Relaxed surfaces of W3Ti (Fm-3m)

Miller indices refer to the conventional cell with roughly a = 6.3 Å. A slab's termination, or an adsorbate's site, needn't be the most stable one. Unless it was free, the lattice is the bulk crystal's, which may come from another functional.

A (110) slab (4 Ti and 12 W atoms), relaxed in RPBE:
16
Lattice="4.5116 0 0 0 6.3804 0 0 0 21.5074" pbc="T T F"
Ti 0 3.19 7.32
W 2.256 1.564 7.434
W 2.256 4.817 7.434
W 0 0 7.512
Ti 2.256 0 9.645
W 0 1.602 9.62
W 2.256 3.19 9.592
W 0 4.778 9.62
W 0 0 11.915
W 2.256 1.588 11.888
Ti 0 3.19 11.863
W 2.256 4.793 11.888
W 2.256 3.19 13.995
W 0 1.627 14.074
W 0 4.754 14.074
Ti 2.256 0 14.188

A (110) slab with CO added as an adsorbate (1 C, 1 O, 8 Ti and 24 W atoms), relaxed in RPBE with the first 16 atoms held:
34
Lattice="4.5116 6.3804 0 -4.5116 6.3804 0 0 0 21.5074" pbc="T T F"
Ti 0 3.19 6.07
Ti 0 9.571 6.07
W -2.256 4.817 6.184
W 2.256 4.817 6.184
W -2.256 7.944 6.184
W 2.256 7.944 6.184
W 0 0 6.262
W 0 6.38 6.262
W -2.256 3.19 8.342
W 2.256 3.19 8.342
W 0 1.602 8.37
W 0 4.778 8.37
Ti -2.256 6.38 8.395
Ti 2.256 6.38 8.395
W 0 7.983 8.37
W 0 11.158 8.37
Ti -0.01 3.166 10.573
W -0.003 6.387 10.641
W -2.246 7.97 10.649
W 2.246 7.969 10.644
Ti 0.008 9.588 10.595
W -2.249 4.799 10.652
W 2.245 4.789 10.654
W -4.505 6.384 10.693
W 2.265 3.207 12.746
W -0.025 1.696 12.811
W 2.214 9.566 12.756
W 0.008 11.136 12.819
W -0.005 4.71 12.863
W 0.009 8.008 12.861
Ti 2.254 6.369 13.025
Ti -2.261 6.411 13.097
C -0.211 6.214 14.128
O -0.942 7.138 14.728

A (110) slab with CO added as an adsorbate (1 C, 1 O, 8 Ti and 24 W atoms), relaxed in RPBE with the first 16 atoms held:
34
Lattice="4.5116 6.3804 0 -4.5116 6.3804 0 0 0 21.5074" pbc="T T F"
Ti 0 3.19 6.07
Ti 0 9.571 6.07
W -2.256 4.817 6.184
W 2.256 4.817 6.184
W -2.256 7.944 6.184
W 2.256 7.944 6.184
W 0 0 6.262
W 0 6.38 6.262
W -2.256 3.19 8.342
W 2.256 3.19 8.342
W 0 1.602 8.37
W 0 4.778 8.37
Ti -2.256 6.38 8.395
Ti 2.256 6.38 8.395
W 0 7.983 8.37
W 0 11.158 8.37
Ti 0.001 3.163 10.592
W -2.246 7.966 10.648
W 2.249 7.966 10.649
Ti 0.001 9.593 10.579
W -2.234 4.791 10.651
W 2.236 4.791 10.651
W 0.001 6.379 10.653
W 0.001 12.753 10.682
W 0.002 1.637 12.806
W -2.222 3.198 12.754
W 2.227 3.198 12.754
W 0.002 11.056 12.806
W 0.003 4.743 12.934
W 0.003 8.01 12.891
Ti -2.287 6.395 13.017
Ti 2.292 6.395 13.019
C 0.004 6.578 14.234
O 0.004 5.528 14.977
